Relaxed crystal structures

Fe2VGe (Fm-3m), relaxed in r2SCAN:
{"group": "Fm-3m", "cell": {"a": 5.749}, "sites": [["Fe", "8c", 0.25, 0.25, 0.25], ["V", "4a", 0, 0, 0], ["Ge", "4b", 0.5, 0.5, 0.5]]}

Fe2WAl (Fm-3m), relaxed in r2SCAN:
{"group": "Fm-3m", "cell": {"a": 5.888}, "sites": [["Fe", "8c", 0.25, 0.25, 0.25], ["W", "4a", 0, 0, 0], ["Al", "4b", 0.5, 0.5, 0.5]]}

Ti2FeNi (Fm-3m), relaxed in r2SCAN:
{"group": "Fm-3m", "cell": {"a": 5.977}, "sites": [["Ti", "8c", 0.25, 0.25, 0.25], ["Fe", "4a", 0, 0, 0], ["Ni", "4b", 0.5, 0.5, 0.5]]}

V2FeOs (Fm-3m), relaxed in r2SCAN:
{"group": "Fm-3m", "cell": {"a": 5.919}, "sites": [["V", "8c", 0.25, 0.25, 0.25], ["Fe", "4a", 0, 0, 0], ["Os", "4b", 0.5, 0.5, 0.5]]}

Ti2FeIr (Fm-3m), relaxed in r2SCAN:
{"group": "Fm-3m", "cell": {"a": 6.106}, "sites": [["Ti", "8c", 0.25, 0.25, 0.25], ["Fe", "4a", 0, 0, 0], ["Ir", "4b", 0.5, 0.5, 0.5]]}

Ti2FeNi (Fm-3m), relaxed in PBE:
{"group": "Fm-3m", "cell": {"a": 5.966}, "sites": [["Ti", "8c", 0.25, 0.25, 0.25], ["Fe", "4a", 0, 0, 0], ["Ni", "4b", 0.5, 0.5, 0.5]]}
